Computed properties of NbTi2 (Fd-3m)

NbTi2 was built from NbV2 (Fd-3m; itself a constructed crystal) by replacing V by Ti.

Our DFT code relaxed the cell in r2SCAN, with our DFT code's soft PAW datasets, plane waves to 500 eV, Gaussian smearing of 0.1 eV. That geometry also served for the hybrid HSE06 (our DFT code).

Computing times, on virtual CPUs of a shared AMD EPYC server
Method | k-points | One run
r2SCAN (our DFT code) | 9×9×9 | 31 s on 1 CPU
r2SCAN+rVV10 (our DFT code) | 9×9×9 | 36 s on 1 CPU
mBEEF (VASP) | 9×9×9 | not given
HSE06 (our DFT code) | 7×7×7 | 96 s on 8 CPUs
One run is the wall time to compute the 6-atom cell from scratch, at fixed geometry with those k-points, plus any analysis of its bands, orbitals and charges, which differs between methods.

A machine-learned potential finds that this structure, once disturbed, distorts and gains at least 132 meV per atom. r2SCAN tends to overstate a metal's moments. The plasma energy is the unscreened one, from the bands' slopes on the Fermi surface, which was sampled on a fine grid of its own, and not on the k-mesh. It is not the plasmon's energy, which is shifted by transitions between bands. Among metals that have been measured, Drude fits to optical data mostly come within 10% of such values for simple and noble metals. They are up to about 40% lower for transition metals and their compounds, and lower still for strongly correlated ones. HSE06 tends to make a metal's bands too wide and its moments too large, so a GGA is often nearer to measurement. The spins were started parallel, and another order may lie lower.

The crystal is cubic (Fd-3m). Its primitive cell in fractional coordinates:
a, b, c = 5.309, 5.309, 5.309 Å; α, β, γ = 60°, 60°, 60°
Ti 0.125 0.125 0.125
Ti 0.625 0.125 0.125
Ti 0.125 0.125 0.625
Ti 0.125 0.625 0.125
Nb 0.75 0.75 0.75
Nb 0.5 0.5 0.5

Formation energy (eV/atom): r2SCAN gives 0.196
Spin moment per atom (μB): r2SCAN gives 0.72, HSE06 gives 0.84
Volume per atom (Å³): r2SCAN gives 17.63
Drude plasma energy (mean over directions), in eV: r2SCAN gives 3.44

It has no band gap in r2SCAN, and the states at the Fermi level are mainly Ti d and Nb d. It has none in HSE06 either. In ABINIT, PBEsol gives a spin moment per atom of 0.44 μB (while in our DFT code it gives 0.37 μB). All-electron LDA in the program FLEUR disagrees on the spin moment per atom, giving 0.00 μB. LDA in the program VASP disagrees on the spin moment per atom, giving 0.00 μB.

At 0 K, PBEsol in our DFT code finds it unstable, with imaginary vibration at the zone centre (down to 85i cm⁻¹). In r2SCAN it is unstable against its elements.